Relaxed surfaces of VCsN2 (Fd-3m)

Miller indices refer to the conventional cell with roughly a = 8.2 Å. A slab's termination, or an adsorbate's site, needn't be the most stable one. Unless it was free, the lattice is the bulk crystal's, which may come from another functional.

A (111) slab (12 Cs, 24 N and 12 V atoms), relaxed in r2SCAN:
48
Lattice="5.8811 0 0 0 10.1863 0 0 0 30.7856" pbc="T T F"
N 4.411 2.527 8.386
Cs 1.47 3.627 8.398
Cs 4.411 9.731 8.714
V 4.411 2.631 10.024
V 1.47 7.7 10.087
N 1.47 9.411 10.363
N 4.411 4.404 10.58
N 0.033 6.916 10.617
N 2.908 6.916 10.617
N 0.046 1.771 10.678
N 2.894 1.771 10.678
V 1.47 0.907 11.185
V 4.411 6.013 11.193
Cs 1.47 4.298 12.246
Cs 4.411 9.389 12.396
N 1.47 0.758 13.032
N 4.411 6.009 12.957
Cs 4.411 2.598 13.578
Cs 1.47 7.638 13.64
V 1.47 0.844 14.801
V 4.411 5.946 14.79
N 1.47 2.547 15.393
N 2.945 5.105 15.354
N 5.876 5.105 15.354
N 4.411 7.64 15.393
N 2.945 10.175 15.432
N 5.876 10.175 15.432
V 1.47 4.249 15.985
V 4.411 9.333 15.995
Cs 1.47 7.642 17.145
Cs 4.411 2.495 17.207
N 1.47 4.335 17.754
N 4.411 9.27 17.829
Cs 4.411 5.891 18.389
Cs 1.47 0.795 18.54
V 1.47 4.186 19.601
V 4.411 9.266 19.593
N 0.046 3.322 20.107
N 2.894 3.322 20.107
N 4.411 0.689 20.205
N 0.033 8.363 20.168
N 2.908 8.363 20.168
N 1.47 5.869 20.422
V 1.47 7.579 20.699
V 4.411 2.462 20.762
Cs 4.411 5.548 22.072
Cs 1.47 1.467 22.387
N 4.411 2.567 22.399

A (111) slab (6 Cs, 12 N and 6 V atoms), relaxed in r2SCAN with the first 8 atoms held:
24
Lattice="5.8811 0 0 -2.9405 5.0932 0 0 0 29.5852" pbc="T T F"
V -1.47 4.244 12.992
N 1.47 0.849 13.592
N 0 3.395 13.592
N 2.941 3.395 13.592
V 1.47 2.547 14.192
Cs 4.411 0.849 15.393
N 1.47 2.547 15.993
Cs -1.47 4.244 16.593
V 4.411 0.849 8.326
N 2.982 0.024 8.85
N 5.839 0.024 8.85
N 4.411 2.498 8.85
V -1.47 4.244 9.398
Cs 1.47 2.547 10.285
N -1.47 4.244 11.108
Cs 4.411 0.849 11.849
V 1.47 2.547 17.881
N 0.034 1.717 18.492
N 2.907 1.717 18.492
N 1.47 4.205 18.492
V 4.411 0.849 19.135
Cs -1.47 4.244 20.069
N 4.411 0.849 20.81
Cs 1.47 2.547 21.336

A (110) slab (8 Cs, 16 N and 8 V atoms), relaxed in r2SCAN:
32
Lattice="5.8811 0 0 0 8.3171 0 0 0 28.1421" pbc="T T F"
Cs 1.47 6.162 7.772
N 4.411 6.089 8.481
N 0.056 8.274 9.632
N 2.885 8.274 9.632
V 1.47 0.914 9.712
V 4.411 7.153 9.739
Cs 4.411 3.377 9.781
N 1.47 2.173 10.957
N 4.411 6.241 11.311
Cs 1.47 7.016 12.449
V 1.47 3.088 12.548
Cs 4.411 0.969 12.588
N 2.945 4.108 12.665
N 5.876 4.108 12.665
V 4.411 5.128 12.717
N 1.47 1.932 13.878
N 4.411 6.09 14.264
V 1.47 0.97 15.425
N 0.005 8.267 15.477
N 2.936 8.267 15.477
Cs 1.47 5.128 15.555
V 4.411 7.246 15.594
Cs 4.411 2.858 15.693
N 1.47 2.083 16.831
N 4.411 6.332 17.186
V 1.47 2.994 18.404
V 4.411 5.073 18.43
Cs 1.47 7.535 18.361
N 2.996 4.115 18.51
N 5.826 4.115 18.51
N 1.47 1.93 19.661
Cs 4.411 2.003 20.37

A (331) slab (12 Cs, 24 N and 12 V atoms), relaxed in r2SCAN with the first 22 atoms held:
48
Lattice="5.8811 0 0 2.9405 12.8175 0 0 0 28.7825" pbc="T T F"
N 1.47 2.361 12.006
Cs 7.351 7.758 12.245
V 4.411 5.734 12.722
N 2.941 4.722 12.96
N 5.881 4.722 12.96
N 7.351 11.131 12.96
V 1.47 3.71 13.199
Cs 4.411 1.687 13.676
N 4.411 7.083 13.914
Cs 4.411 12.48 14.153
V 7.351 10.456 14.63
N 1.47 3.036 14.868
N 2.941 9.444 14.868
N 5.881 9.444 14.868
V 4.411 8.433 15.107
Cs 1.47 6.409 15.584
N 7.351 11.806 15.822
Cs 4.411 4.385 16.061
V 1.47 2.361 16.538
N 2.941 1.349 16.776
N 5.881 1.349 16.776
N 4.411 7.758 16.776
Cs 1.47 5.74 7.565
N 4.411 5.73 8.365
V 7.351 9.08 9
N 2.867 8.105 9.068
N 5.955 8.104 9.067
V 4.411 7.03 9.374
N 7.351 10.404 10.201
Cs 4.411 3.387 10.289
V 1.47 0.941 10.983
N 4.411 6.436 11.085
N 0.028 0.005 11.151
N 2.912 0.005 11.151
V 7.351 11.771 11.35
Cs 4.411 9.834 11.423
V 4.411 0.324 17.103
Cs 4.411 11.336 17.459
N 1.472 3.749 17.678
Cs 7.352 9.208 17.948
V 4.411 6.993 18.396
N 7.351 12.411 18.612
N 2.992 6.134 18.781
N 5.831 6.133 18.779
V 1.471 5.01 18.961
Cs 1.476 1.376 19.771
N 1.47 4.281 20.439
Cs 4.412 4.559 21.122
